Relaxed structures from a DFT study of Hf(OtBu)4 adsorbed on Mo(110), with half a layer of O in threefold hollows (2×1)

They can include metastable forms and reference structures, such as a clean host or a free molecule. Learned potentials proposed many of the starting structures, and made any amorphous part.

A slab (C16H36HfMo104O17), relaxed in rev-vdW-DF2 with the first 52 atoms held:
174
Lattice="13.7223 0 0 -5.4167 13.278 0 0 0 32.0416" pbc="T T F"
Mo 2.167 0.511 5.007
Mo 9.028 0.511 5.007
Mo -0.361 1.532 5.007
Mo 6.5 1.532 5.007
Mo 3.972 2.553 5.007
Mo 10.833 2.553 5.007
Mo 1.445 3.575 5.007
Mo 8.306 3.575 5.007
Mo -1.083 4.596 5.007
Mo 5.778 4.596 5.007
Mo 3.25 5.617 5.007
Mo 10.111 5.617 5.007
Mo 0.722 6.639 5.007
Mo 7.584 6.639 5.007
Mo -1.805 7.66 5.007
Mo 5.056 7.66 5.007
Mo 2.528 8.682 5.007
Mo 9.389 8.682 5.007
Mo 0 9.704 5.007
Mo 6.861 9.704 5.007
Mo -2.528 10.725 5.007
Mo 4.334 10.725 5.007
Mo 1.805 11.746 5.007
Mo 8.666 11.746 5.007
Mo -0.722 12.768 5.007
Mo 6.139 12.768 5.007
Mo 0 0 7.232
Mo 6.861 0 7.232
Mo 4.334 1.021 7.232
Mo 11.195 1.021 7.232
Mo 1.805 2.043 7.232
Mo 8.666 2.043 7.232
Mo -0.722 3.064 7.232
Mo 6.139 3.064 7.232
Mo 3.611 4.085 7.232
Mo 10.473 4.085 7.232
Mo 1.083 5.107 7.232
Mo 7.944 5.107 7.232
Mo -1.445 6.128 7.232
Mo 5.417 6.128 7.232
Mo 2.889 7.149 7.232
Mo 9.75 7.149 7.232
Mo 0.361 8.172 7.232
Mo 7.222 8.172 7.232
Mo -2.167 9.193 7.232
Mo 4.694 9.193 7.232
Mo 2.167 10.214 7.232
Mo 9.028 10.214 7.232
Mo -0.362 11.236 7.232
Mo 6.5 11.236 7.232
Mo -2.889 12.257 7.232
Mo 3.972 12.257 7.232
Mo 2.184 0.519 9.441
Mo 8.338 3.574 9.449
Mo 5.806 4.599 9.436
Mo 3.271 5.619 9.444
Mo 0.743 6.65 9.418
Mo -1.786 7.671 9.432
Mo 9.412 8.68 9.44
Mo 6.887 9.701 9.433
Mo 4.355 10.723 9.431
Mo 1.827 11.754 9.43
Mo -0.701 12.776 9.438
Mo 9.047 0.514 9.497
Mo 6.513 1.535 9.496
Mo -0.343 1.557 9.497
Mo 3.981 2.555 9.496
Mo 10.888 2.567 9.477
Mo 1.44 3.576 9.501
Mo -1.066 4.602 9.517
Mo 10.129 5.616 9.502
Mo 7.599 6.633 9.494
Mo 5.067 7.654 9.494
Mo 2.539 8.678 9.49
Mo 0.01 9.707 9.482
Mo -2.518 10.726 9.491
Mo 8.677 11.748 9.489
Mo 6.152 12.765 9.494
Mo 0.158 0 11.649
Mo 6.269 3.093 11.648
Mo 3.772 4.108 11.638
Mo 1.187 5.146 11.631
Mo -1.284 6.19 11.617
Mo 7.359 8.179 11.637
Mo 4.836 9.199 11.638
Mo 2.295 10.241 11.634
Mo -0.212 11.264 11.634
Mo -2.754 12.284 11.644
Mo 6.829 0.003 11.697
Mo 4.309 1.027 11.702
Mo 11.305 1.016 11.686
Mo 1.776 2.061 11.713
Mo 8.813 2.064 11.657
Mo 10.467 4.088 11.715
Mo 7.918 5.105 11.697
Mo 5.388 6.127 11.709
Mo 2.86 7.153 11.696
Mo 9.886 7.179 11.664
Mo 0.336 8.186 11.685
Mo -2.192 9.207 11.687
Mo 9.007 10.204 11.683
Mo 6.464 11.21 11.684
Mo 3.921 12.235 11.683
Mo -0.806 2.918 12.084
O 8.481 0.421 12.825
O 5.965 1.472 12.837
O 3.439 2.48 12.83
O 1.029 3.601 12.838
O 9.549 5.524 12.837
O 7.037 6.564 12.841
O 4.512 7.596 12.837
O 1.986 8.626 12.821
O -0.537 9.649 12.817
O -3.071 10.667 12.828
O 8.11 11.631 12.819
O 5.555 12.643 12.816
O -1.668 4.657 12.967
H 1.126 0.931 13.996
H 9.865 8.369 14.09
H 7.207 13.104 14.195
O -1.061 2.62 14.303
H 9.022 2.802 14.287
H 1.854 6.234 14.344
H -1.538 9.216 14.771
C 0.973 1.407 14.989
H 1.537 2.346 15.009
O -2.111 6.61 15.012
Hf -1.625 4.7 15.077
H 8.266 5.045 15.123
H 9.001 7.187 15.113
C 9.688 8.043 15.134
C 12.458 0.315 15.154
H 0.803 7.407 15.18
H 11.378 0.46 15.288
C -0.511 1.629 15.257
C 8.976 2.39 15.314
C 1.641 6.71 15.319
H 9.725 1.591 15.389
H 2.62 4.167 15.418
H 7.976 1.952 15.453
H 2.535 7.283 15.611
H 1.396 0.71 15.73
H 9.205 8.884 15.656
C -2.699 7.669 15.78
C -1.753 8.871 15.789
O 0.115 4.958 15.9
H 7.397 12.898 15.931
O 10.548 4.05 16.039
C 8.192 4.609 16.13
C 9.25 3.515 16.312
H 7.184 4.184 16.251
C 1.297 5.626 16.338
H -0.801 8.607 16.271
H -2.202 9.706 16.349
C 2.439 4.606 16.411
C -0.678 2.125 16.704
H 3.367 5.096 16.744
H 11.987 2.313 16.933
H -0.096 3.03 16.906
H 8.313 5.412 16.87
H 2.202 3.797 17.117
H 10.152 6.309 17.247
C -2.928 7.196 17.223
H -0.324 1.334 17.381
C 9.234 2.985 17.748
C 1.037 6.234 17.719
H -1.968 6.939 17.695
H 0.238 6.987 17.663
H 10.323 7.993 17.818
H 9.958 2.167 17.872
H 8.236 2.603 18.009
H 1.943 6.721 18.108
H 0.73 5.45 18.427
H 9.495 3.79 18.45

A slab (C16H36HfMo104O17), relaxed in vdW-DF2 with the first 52 atoms held:
174
Lattice="14.0718 0 0 -5.5546 13.6161 0 0 0 32.8576" pbc="T T F"
Mo 2.222 0.524 5.134
Mo 9.258 0.524 5.134
Mo -0.371 1.571 5.134
Mo 6.666 1.571 5.134
Mo 4.073 2.618 5.134
Mo 11.109 2.618 5.134
Mo 1.482 3.666 5.134
Mo 8.517 3.666 5.134
Mo -1.111 4.713 5.134
Mo 5.925 4.713 5.134
Mo 3.333 5.76 5.134
Mo 10.369 5.76 5.134
Mo 0.74 6.808 5.134
Mo 7.777 6.808 5.134
Mo -1.851 7.855 5.134
Mo 5.184 7.855 5.134
Mo 2.593 8.903 5.134
Mo 9.628 8.903 5.134
Mo 0 9.951 5.134
Mo 7.036 9.951 5.134
Mo -2.593 10.998 5.134
Mo 4.444 10.998 5.134
Mo 1.851 12.045 5.134
Mo 8.887 12.045 5.134
Mo -0.74 13.093 5.134
Mo 6.295 13.093 5.134
Mo 0 0 7.417
Mo 7.036 0 7.417
Mo 4.444 1.047 7.417
Mo 11.48 1.047 7.417
Mo 1.851 2.095 7.417
Mo 8.887 2.095 7.417
Mo -0.74 3.142 7.417
Mo 6.295 3.142 7.417
Mo 3.703 4.189 7.417
Mo 10.739 4.189 7.417
Mo 1.111 5.237 7.417
Mo 8.147 5.237 7.417
Mo -1.482 6.284 7.417
Mo 5.555 6.284 7.417
Mo 2.962 7.331 7.417
Mo 9.998 7.331 7.417
Mo 0.371 8.38 7.417
Mo 7.406 8.38 7.417
Mo -2.222 9.427 7.417
Mo 4.814 9.427 7.417
Mo 2.222 10.474 7.417
Mo 9.258 10.474 7.417
Mo -0.371 11.522 7.417
Mo 6.666 11.522 7.417
Mo -2.962 12.569 7.417
Mo 4.073 12.569 7.417
Mo 0.759 6.825 9.649
Mo 2.238 0.531 9.683
Mo 9.268 0.523 9.735
Mo -0.358 1.601 9.739
Mo 6.674 1.57 9.74
Mo 4.081 2.614 9.736
Mo 11.166 2.638 9.705
Mo 1.474 3.663 9.729
Mo 8.552 3.667 9.696
Mo 5.952 4.717 9.672
Mo 3.353 5.761 9.687
Mo 10.388 5.761 9.736
Mo 7.787 6.8 9.735
Mo 5.192 7.847 9.736
Mo -1.832 7.863 9.674
Mo 2.597 8.895 9.736
Mo 9.649 8.902 9.679
Mo 7.06 9.945 9.675
Mo 0.004 9.954 9.729
Mo -2.588 10.996 9.737
Mo 4.464 10.995 9.678
Mo 1.873 12.05 9.677
Mo 8.892 12.04 9.731
Mo -0.723 13.097 9.685
Mo 6.301 13.079 9.729
Mo -1.098 4.717 9.771
Mo 9.064 2.123 11.94
Mo 6.422 3.187 11.946
Mo 3.882 4.213 11.928
Mo 1.192 5.281 11.921
Mo -1.297 6.32 11.921
Mo 10.14 7.359 11.934
Mo 7.549 8.403 11.934
Mo 4.967 9.446 11.936
Mo 2.351 10.516 11.94
Mo -0.211 11.55 11.94
Mo -2.836 12.613 11.948
Mo 0.166 0.025 11.955
Mo 4.385 1.038 12.004
Mo 11.614 1.077 11.992
Mo 1.769 2.115 12.012
Mo 10.748 4.173 12.047
Mo 8.086 5.224 12.002
Mo 5.5 6.273 12.009
Mo 2.901 7.325 11.991
Mo 0.314 8.379 11.988
Mo -2.282 9.426 11.995
Mo 9.206 10.461 11.987
Mo 6.606 11.497 11.99
Mo 3.999 12.546 11.998
Mo 1.42 13.61 12.007
Mo -0.913 2.922 12.703
O 8.688 0.465 13.121
O 6.103 1.523 13.128
O 3.494 2.54 13.114
O 1.055 3.722 13.123
O 9.773 5.672 13.117
O 7.205 6.744 13.135
O 4.608 7.795 13.128
O 2.019 8.847 13.118
O -0.576 9.887 13.126
O -3.16 10.944 13.127
O 8.305 11.948 13.121
O 5.697 12.998 13.113
O -1.761 4.848 13.403
H 1.184 1.064 14.617
H 9.869 8.616 14.581
H 7.483 13.52 14.682
O -1.065 2.747 14.809
H 1.687 6.634 14.951
H 9.329 2.109 15.296
H 8.356 4.509 15.276
H -1.849 9.4 15.252
Hf -1.852 4.957 15.53
C 12.782 0.396 15.613
H 11.704 0.553 15.639
C 0.975 1.542 15.579
H 1.495 2.498 15.61
O -2.467 6.828 15.619
H 9.004 7.423 15.56
C 9.665 8.29 15.605
C -0.537 1.72 15.797
H 0.57 7.737 15.77
C 1.414 7.062 15.92
H 2.466 4.515 16.034
H 9.147 9.109 16.114
H 2.267 7.644 16.28
C -3.085 7.946 16.319
C -2.114 9.144 16.278
H 1.385 0.889 16.354
C 9.263 2.131 16.387
O 10.721 4.071 16.432
C 8.322 4.477 16.368
O -0.089 5.21 16.368
H 7.497 13.327 16.422
H 8.284 1.738 16.674
H 7.342 4.098 16.673
H 8.427 5.498 16.74
H -2.572 10.022 16.742
H 10.031 1.468 16.791
H -1.195 8.91 16.82
C 9.447 3.57 16.913
C 1.054 5.929 16.901
C 2.231 4.937 17.015
C -0.784 2.221 17.239
H 12.226 2.363 17.43
H -0.258 3.151 17.441
H 3.122 5.445 17.394
H 1.986 4.119 17.696
H 10.014 6.691 17.816
C 10.708 7.53 17.78
H -0.412 1.462 17.932
H -0.148 7.198 18.202
C 0.676 6.488 18.288
H -2.437 7.234 18.277
H 10.271 8.364 18.337
C 9.473 3.589 18.456
H 1.527 7.003 18.742
H 10.279 2.954 18.832
H 9.634 4.604 18.825
H 8.527 3.22 18.861
H 0.367 5.677 18.951

A slab (C16H36HfMo104O17), relaxed in rev-vdW-DF2 with the first 52 atoms held:
174
Lattice="13.7223 0 0 -5.4167 13.278 0 0 0 32.0416" pbc="T T F"
Mo 2.167 0.511 5.007
Mo 9.028 0.511 5.007
Mo -0.361 1.532 5.007
Mo 6.5 1.532 5.007
Mo 3.972 2.553 5.007
Mo 10.833 2.553 5.007
Mo 1.445 3.575 5.007
Mo 8.306 3.575 5.007
Mo -1.083 4.596 5.007
Mo 5.778 4.596 5.007
Mo 3.25 5.617 5.007
Mo 10.111 5.617 5.007
Mo 0.722 6.639 5.007
Mo 7.584 6.639 5.007
Mo -1.805 7.66 5.007
Mo 5.056 7.66 5.007
Mo 2.528 8.682 5.007
Mo 9.389 8.682 5.007
Mo 0 9.704 5.007
Mo 6.861 9.704 5.007
Mo -2.528 10.725 5.007
Mo 4.334 10.725 5.007
Mo 1.805 11.746 5.007
Mo 8.666 11.746 5.007
Mo -0.722 12.768 5.007
Mo 6.139 12.768 5.007
Mo 0 0 7.232
Mo 6.861 0 7.232
Mo 4.334 1.021 7.232
Mo 11.195 1.021 7.232
Mo 1.805 2.043 7.232
Mo 8.666 2.043 7.232
Mo -0.722 3.064 7.232
Mo 6.139 3.064 7.232
Mo 3.611 4.085 7.232
Mo 10.473 4.085 7.232
Mo 1.083 5.107 7.232
Mo 7.944 5.107 7.232
Mo -1.445 6.128 7.232
Mo 5.417 6.128 7.232
Mo 2.889 7.149 7.232
Mo 9.75 7.149 7.232
Mo 0.361 8.172 7.232
Mo 7.222 8.172 7.232
Mo -2.167 9.193 7.232
Mo 4.694 9.193 7.232
Mo 2.167 10.214 7.232
Mo 9.028 10.214 7.232
Mo -0.362 11.236 7.232
Mo 6.5 11.236 7.232
Mo -2.889 12.257 7.232
Mo 3.972 12.257 7.232
Mo 2.202 0.519 9.448
Mo -0.337 1.537 9.446
Mo 10.86 2.563 9.435
Mo 3.274 5.612 9.437
Mo 0.745 6.638 9.436
Mo -1.784 7.66 9.438
Mo 9.417 8.689 9.432
Mo 6.888 9.722 9.428
Mo 4.357 10.729 9.44
Mo 1.841 11.73 9.424
Mo -0.697 12.769 9.434
Mo 9.043 0.517 9.493
Mo 6.509 1.527 9.506
Mo 4.011 2.548 9.514
Mo 1.459 3.574 9.499
Mo 8.297 3.578 9.502
Mo -1.07 4.595 9.492
Mo 5.818 4.594 9.475
Mo 10.106 5.618 9.501
Mo 7.599 6.653 9.48
Mo 5.065 7.664 9.482
Mo 2.54 8.678 9.498
Mo 0.011 9.698 9.492
Mo -2.513 10.725 9.493
Mo 8.685 11.753 9.495
Mo 6.154 12.774 9.497
Mo 6.832 0.014 11.627
Mo 8.844 2.038 11.626
Mo 3.779 4.09 11.64
Mo 1.214 5.127 11.647
Mo -1.302 6.149 11.641
Mo 9.879 7.166 11.645
Mo 7.379 8.213 11.603
Mo 4.831 9.236 11.631
Mo -0.203 11.254 11.641
Mo -2.727 12.292 11.647
Mo 0.164 0.029 11.655
Mo 4.343 1.016 11.739
Mo 11.326 1.047 11.651
Mo 1.796 2.047 11.714
Mo -0.746 3.063 11.703
Mo 10.437 4.098 11.704
Mo 5.391 6.183 11.662
Mo 2.848 7.149 11.688
Mo 0.327 8.174 11.687
Mo -2.193 9.2 11.696
Mo 9.01 10.237 11.696
Mo 2.303 10.259 11.677
Mo 6.479 11.249 11.702
Mo 3.962 12.255 11.689
Mo 7.896 5.085 11.811
Mo 6.21 3.12 11.856
O 0.911 3.515 12.837
O -1.633 4.522 12.832
O 7.004 6.686 12.82
O 4.49 7.625 12.809
O 1.977 8.598 12.819
O -0.549 9.639 12.83
O -3.067 10.662 12.828
O 8.129 11.695 12.84
O 5.588 12.698 12.845
O 8.395 0.384 12.933
O 3.43 2.468 12.87
O 9.597 5.578 12.858
O 5.988 1.292 13.03
O 7.139 4.032 13.496
H -1.991 12.94 14.297
H 10.59 1.802 14.359
H 4.596 4.457 14.422
H 5.337 6.1 14.423
H 3.514 9.092 14.623
Hf 7.222 0.048 14.757
O 2.125 11.403 14.815
C 6.731 4.455 14.867
C 5.352 5.11 14.891
H 7.805 6.357 14.914
H 0.98 8.983 14.85
H -1.495 11.468 15.174
H 3.639 1.931 15.324
H 5.909 2.501 15.269
H 9.807 3.067 15.342
H 8.8 4.942 15.333
C -1.964 12.456 15.292
H 5.541 12.761 15.292
C 10.485 2.203 15.382
C 7.801 5.389 15.426
H 4.431 10.344 15.514
C 3.585 9.642 15.569
H -3.004 12.315 15.623
H 11.475 2.557 15.708
H 7.651 2.678 15.684
C 6.674 3.174 15.675
O 5.589 0.149 15.792
O 8.665 0.699 15.841
C 1.075 9.471 15.826
H 5.048 5.242 15.942
C 2.289 10.399 15.857
H 0.154 10.04 16.022
C 4.244 0.058 16.262
C 9.951 1.114 16.316
C 3.627 1.459 16.318
C 5.492 13.196 16.3
H 3.79 8.914 16.37
H 7.595 5.557 16.495
H 11.921 0.243 16.586
H 1.174 8.696 16.602
H 2.58 1.397 16.652
H 6.401 3.388 16.719
H 4.176 2.097 17.026
H 5.172 12.421 17.011
C 2.375 11.082 17.226
H 3.251 11.739 17.286
H 1.477 11.683 17.422
H -0.772 11.681 17.622
C 9.77 1.654 17.736
H 9.09 2.519 17.738
C -1.155 12.71 17.66
H 2.458 10.32 18.015
H -2.171 12.682 18.082
H 10.735 1.971 18.158
H 4.903 0.023 18.33
H 9.342 0.876 18.385

A slab (C16H36HfMo104O17), relaxed in vdW-DF2 with the first 52 atoms held:
174
Lattice="14.0718 0 0 -5.5546 13.6161 0 0 0 32.8576" pbc="T T F"
Mo 2.222 0.524 5.134
Mo 9.258 0.524 5.134
Mo -0.371 1.571 5.134
Mo 6.666 1.571 5.134
Mo 4.073 2.618 5.134
Mo 11.109 2.618 5.134
Mo 1.482 3.666 5.134
Mo 8.517 3.666 5.134
Mo -1.111 4.713 5.134
Mo 5.925 4.713 5.134
Mo 3.333 5.76 5.134
Mo 10.369 5.76 5.134
Mo 0.74 6.808 5.134
Mo 7.777 6.808 5.134
Mo -1.851 7.855 5.134
Mo 5.184 7.855 5.134
Mo 2.593 8.903 5.134
Mo 9.628 8.903 5.134
Mo 0 9.951 5.134
Mo 7.036 9.951 5.134
Mo -2.593 10.998 5.134
Mo 4.444 10.998 5.134
Mo 1.851 12.045 5.134
Mo 8.887 12.045 5.134
Mo -0.74 13.093 5.134
Mo 6.295 13.093 5.134
Mo 0 0 7.417
Mo 7.036 0 7.417
Mo 4.444 1.047 7.417
Mo 11.48 1.047 7.417
Mo 1.851 2.095 7.417
Mo 8.887 2.095 7.417
Mo -0.74 3.142 7.417
Mo 6.295 3.142 7.417
Mo 3.703 4.189 7.417
Mo 10.739 4.189 7.417
Mo 1.111 5.237 7.417
Mo 8.147 5.237 7.417
Mo -1.482 6.284 7.417
Mo 5.555 6.284 7.417
Mo 2.962 7.331 7.417
Mo 9.998 7.331 7.417
Mo 0.371 8.38 7.417
Mo 7.406 8.38 7.417
Mo -2.222 9.427 7.417
Mo 4.814 9.427 7.417
Mo 2.222 10.474 7.417
Mo 9.258 10.474 7.417
Mo -0.371 11.522 7.417
Mo 6.666 11.522 7.417
Mo -2.962 12.569 7.417
Mo 4.073 12.569 7.417
Mo 2.243 0.527 9.681
Mo -0.345 1.571 9.684
Mo 4.097 2.614 9.738
Mo 11.126 2.617 9.693
Mo 1.49 3.664 9.743
Mo 8.526 3.666 9.736
Mo -1.103 4.71 9.73
Mo 5.964 4.719 9.695
Mo 3.354 5.755 9.687
Mo 10.371 5.761 9.735
Mo 0.767 6.814 9.678
Mo 7.787 6.828 9.712
Mo 5.195 7.849 9.735
Mo -1.825 7.859 9.684
Mo 2.603 8.896 9.736
Mo 9.658 8.916 9.67
Mo 0.013 9.951 9.735
Mo 7.065 9.954 9.678
Mo -2.579 10.998 9.735
Mo 4.476 10.989 9.656
Mo 1.881 12.044 9.676
Mo 8.894 12.048 9.738
Mo -0.707 13.097 9.685
Mo 6.308 13.09 9.74
Mo 9.266 0.532 9.752
Mo 6.693 1.569 9.785
Mo 11.615 1.109 11.937
Mo 3.895 4.196 11.932
Mo -1.294 6.326 11.938
Mo 10.136 7.37 11.934
Mo 7.592 8.386 11.912
Mo 4.958 9.471 11.94
Mo 2.397 10.504 11.941
Mo -0.194 11.567 11.938
Mo -2.813 12.606 11.943
Mo 4.033 12.571 11.922
Mo 0.16 0.028 11.954
Mo 4.403 1.031 12.004
Mo 1.807 2.086 12.006
Mo -0.775 3.131 12.001
Mo 6.353 3.204 12.035
Mo 10.732 4.197 11.998
Mo 8.128 5.232 12.041
Mo 1.235 5.288 11.96
Mo 5.517 6.31 11.989
Mo 2.907 7.323 12.01
Mo 0.326 8.389 12.007
Mo -2.267 9.432 12.002
Mo 9.21 10.478 12
Mo 6.614 11.522 11.999
Mo 1.458 13.606 12.045
Mo 9.094 2.165 12.066
O 3.487 2.537 13.145
O 0.933 3.624 13.134
O -1.659 4.65 13.134
O 9.869 5.733 13.125
O 4.615 7.816 13.127
O 2.028 8.847 13.139
O -0.564 9.912 13.124
O -3.158 10.946 13.132
O 8.301 11.979 13.14
O 6.056 1.43 13.18
O 7.176 6.78 13.151
O 5.639 13.014 13.232
O 8.741 0.342 13.307
O 7.735 3.714 13.605
H 7.025 9.501 14.786
H 5.704 5.129 14.907
H 5.34 3.382 14.985
C 7.473 3.862 15.132
H 0.874 11.004 15.068
Hf 4.408 13.048 15.13
H 13.448 1.179 15.172
H 7.279 1.708 15.312
H 8.081 5.959 15.252
H 12.016 3.289 15.36
C 5.987 4.177 15.36
H 9.415 4.809 15.438
H 4.653 8.865 15.476
H 8.923 2.326 15.598
H 0.118 13.376 15.627
C 7.86 2.518 15.743
C 8.366 4.992 15.664
H 7.914 10.755 15.668
O 5.353 11.435 15.695
C 7.236 9.906 15.78
O 10.875 0.949 15.95
O 2.682 12.79 16.025
H 2.085 10.189 16.067
C 1.218 10.851 16.093
C 13.292 0.965 16.233
C 11.91 3.086 16.427
H 5.816 4.263 16.437
H 7.734 9.125 16.362
H 7.742 13.497 16.368
C 4.912 9.175 16.49
C 5.923 10.339 16.464
H 0.414 10.351 16.641
C 11.955 1.571 16.709
C 0.368 13.164 16.669
H 0.059 1.391 16.791
H 7.675 2.542 16.822
H 10.963 3.509 16.771
H 8.249 5.029 16.751
C 1.572 12.201 16.75
H -1.348 3.594 16.951
H 5.341 8.314 17.011
H 3.999 9.47 17.011
H -0.507 12.718 17.15
H 6.147 0.492 17.169
C 6.208 10.853 17.892
H 6.95 11.654 17.868
C 11.704 1.286 18.203
C 2.016 12.008 18.216
H 5.293 11.237 18.348
H 2.861 11.318 18.27
H 11.716 0.213 18.398
H 10.731 1.682 18.501
H 6.595 10.045 18.518
H 2.324 12.966 18.644
H 12.474 1.758 18.819
H 1.2 11.603 18.819
